Relaxed structures: C2/c YNbO4(22-1) on Pmn21 Cu3PSe4(010)

1 cell of YNbO4(22-1) on 1 of Cu3PSe4(010), with [1-10] along [001]; the film is strained by +0.9% and −2.6% in the plane and +1.2% along its normal. The learned potential PET-MAD placed the film on the substrate, for up to three pairs of terminations. DFT then relaxed up to 6 Å on each side of the interface, with the rest of the substrate held and the rest of the film rigid, and the same atoms of each slab alone.

The interface (24 Cu, 14 Nb, 56 O, 8 P, 32 Se and 14 Y atoms), relaxed in r2SCAN+rVV10:
148
Lattice="6.3565 0 0 0 7.6379 0 0 0 60.48" pbc="T T F"
Se 5.695 2.011 6.718
Se 5.686 5.642 6.726
Cu 3.594 1.846 7.647
Se 2.315 3.816 7.619
Cu 3.582 5.785 7.648
P 0.046 3.826 7.854
Cu 6.117 0.007 8.011
Se 2.298 -0.001 8.212
Cu 3.202 3.82 9.871
Se 5.607 3.821 9.991
P 3.193 0.001 10.27
Se 5.462 0 10.305
Cu 0.087 1.963 11.2
Cu 0.087 5.675 11.204
Se 2.456 1.857 11.293
Se 2.456 5.781 11.293
Se 5.634 1.962 13.451
Se 5.634 5.676 13.451
Cu 3.27 1.874 13.55
Cu 3.27 5.764 13.55
P 0.021 3.819 14.541
Se 2.288 3.819 14.496
Cu 0.001 0 14.675
Se 2.4 0 14.734
Se 5.578 3.819 16.649
Cu 3.18 3.819 16.708
P 3.2 0 16.841
Se 5.466 0 16.887
Cu 0.092 1.945 17.832
Cu 0.092 5.693 17.832
Se 2.456 1.857 17.932
Se 2.456 5.781 17.932
Se 5.634 1.962 20.09
Se 5.634 5.676 20.09
Cu 3.27 1.874 20.189
Cu 3.27 5.764 20.189
Se 2.288 3.819 21.135
P 0.021 3.819 21.18
Cu 0.001 0 21.314
Se 2.4 0 21.373
Cu 3.18 3.819 23.347
Se 5.578 3.819 23.288
P 3.2 0 23.481
Se 5.466 0 23.526
Cu 0.092 1.945 24.471
Cu 0.092 5.693 24.471
Se 2.456 1.857 24.571
Se 2.456 5.781 24.571
Se 5.635 1.937 26.736
Se 5.637 5.746 26.725
Cu 3.266 1.849 26.831
Cu 3.265 5.776 26.826
Se 2.262 3.815 27.719
P 6.344 3.849 27.768
Se 2.421 7.629 28.05
Cu 0.009 0.021 28.058
Se 5.524 3.838 29.823
Cu 3.134 3.746 29.921
P 3.227 7.58 30.165
Se 5.546 -0.001 30.333
Cu 0.146 1.978 31.126
Se 2.544 1.787 31.228
Se 2.457 5.691 31.187
Cu 0.059 5.599 31.293
O 0.372 3.503 32.425
O 5.39 5.901 33.234
O 2.965 3.86 33.58
O 2.92 7.324 33.811
Nb 3.707 5.598 33.96
Y 0.683 7.377 34.097
Y 3.726 1.813 34.174
Nb 0.793 3.644 34.164
O 1.483 1.868 34.557
O 5.417 3.246 34.798
O 1.3 5.424 34.794
O 5.167 0.279 35.236
O 3.895 5.36 35.802
O 1.164 0.061 36.391
O 3.473 2.148 36.359
O 1.036 3.557 36.64
Nb 1.745 1.812 36.965
Y 5.097 3.767 37.013
Y 1.982 5.656 37.077
Nb 5.279 7.589 37.09
O 6.026 5.874 37.491
O 5.885 1.674 37.708
O 3.571 7.296 37.728
O 3.24 4.136 38.296
O 1.975 1.579 38.782
O 5.678 4.036 39.347
O 1.638 6.094 39.333
O 5.526 7.484 39.596
Nb 6.28 5.758 39.947
Y 3.236 0.049 40.006
Y 0.111 1.959 40.062
Nb 3.421 3.887 40.125
O 4.176 2.164 40.47
O 1.705 3.555 40.734
O 4.028 5.611 40.719
O 1.372 0.428 41.289
O 0.111 5.501 41.775
O 3.814 0.32 42.34
O 6.131 2.378 42.325
O 3.663 3.768 42.588
Nb 4.417 2.042 42.94
Y 1.372 3.971 42.998
Nb 1.557 0.171 43.118
Y 4.604 5.881 43.055
O 2.313 6.085 43.463
O 2.165 1.894 43.711
O 6.198 7.477 43.726
O 5.865 4.35 44.282
O 4.605 1.784 44.767
O 1.951 4.241 45.332
O 4.268 6.299 45.318
O 1.8 0.051 45.581
Nb 2.554 5.963 45.932
Y 5.865 0.255 45.991
Y 2.741 2.165 46.047
Nb 6.051 4.093 46.11
O 0.45 2.369 46.455
O 4.335 3.76 46.719
O 0.302 5.816 46.704
O 4.002 0.634 47.274
O 2.741 5.706 47.759
O 0.1 0.545 48.347
O 2.41 2.553 48.32
O 6.305 3.969 48.577
Nb 0.709 2.258 48.96
Y 3.999 4.211 48.979
Nb 4.237 0.377 49.082
Y 0.867 6.077 49.063
O 4.952 6.295 49.335
O 2.52 0.016 49.719
O 4.805 2.138 49.687
O 2.091 4.482 50.241
O 0.858 1.909 50.81
O 4.587 4.452 51.313
O 0.533 6.601 51.299
O 4.464 0.331 51.604
Y 2.246 0.357 51.861
Y 5.28 2.506 51.889
Nb 2.259 4.249 52.086
Nb 5.192 6.208 52.094
O 3.08 2.55 52.532
O 0.575 3.893 52.717
O 2.924 5.944 52.668
O 5.569 6.374 53.767

The strained slab of C2/c YNbO4(22-1) alone (14 Nb, 56 O and 14 Y atoms), relaxed in r2SCAN+rVV10:
84
Lattice="6.3565 0 0 0 7.6379 0 0 0 34.56" pbc="T T F"
O 0.403 3.507 6.55
O 5.386 5.94 7.608
O 3.021 3.912 7.672
O 2.878 7.293 7.789
Nb 0.764 3.661 8.224
Nb 3.703 5.604 8.239
Y 3.705 1.855 8.44
Y 0.676 7.35 8.411
O 1.484 1.888 8.714
O 5.416 3.249 9.006
O 1.366 5.412 9.015
O 5.091 0.295 9.495
O 3.873 5.38 10.086
O 1.142 0.076 10.617
O 3.434 2.185 10.588
O 1.003 3.56 10.971
Nb 1.712 1.834 11.226
Y 5.089 3.774 11.242
Y 1.953 5.643 11.33
Nb 5.234 7.591 11.346
O 6.003 5.886 11.738
O 5.851 1.668 11.958
O 3.529 7.313 11.987
O 3.227 4.141 12.552
O 1.947 1.583 13.037
O 5.65 4.04 13.602
O 1.611 6.098 13.588
O 5.499 7.488 13.851
Nb 6.253 5.762 14.202
Y 3.208 0.054 14.261
Y 0.083 1.964 14.317
Nb 3.393 3.892 14.38
O 4.149 2.168 14.725
O 1.677 3.559 14.989
O 4.001 5.615 14.974
O 1.345 0.433 15.544
O 0.084 5.505 16.029
O 3.787 0.324 16.595
O 6.104 2.382 16.58
O 3.636 3.772 16.843
Nb 4.389 2.046 17.194
Y 1.345 3.976 17.253
Y 4.577 5.885 17.309
Nb 1.53 0.176 17.372
O 2.285 6.09 17.718
O 2.138 1.899 17.966
O 6.171 7.481 17.981
O 5.838 4.355 18.536
O 4.577 1.789 19.022
O 1.924 4.246 19.587
O 4.241 6.304 19.572
O 1.772 0.056 19.835
Y 5.838 0.26 20.246
Nb 2.526 5.968 20.187
Y 2.713 2.169 20.302
Nb 6.023 4.098 20.365
O 0.422 2.374 20.71
O 4.307 3.765 20.974
O 0.274 5.821 20.959
O 3.975 0.639 21.529
O 2.714 5.711 22.014
O 0.072 0.549 22.602
O 2.382 2.557 22.575
O 6.278 3.974 22.832
Nb 0.681 2.263 23.214
Y 3.971 4.215 23.233
Nb 4.21 0.382 23.337
Y 0.84 6.082 23.317
O 4.924 6.299 23.59
O 4.777 2.143 23.942
O 2.493 0.021 23.974
O 2.064 4.486 24.496
O 0.83 1.913 25.065
O 4.56 4.456 25.567
O 0.506 6.605 25.554
O 4.436 0.335 25.858
Y 2.219 0.361 26.116
Y 5.253 2.51 26.143
Nb 2.232 4.254 26.341
Nb 5.164 6.212 26.349
O 3.052 2.554 26.787
O 2.897 5.949 26.923
O 0.547 3.897 26.971
O 5.542 6.378 28.021
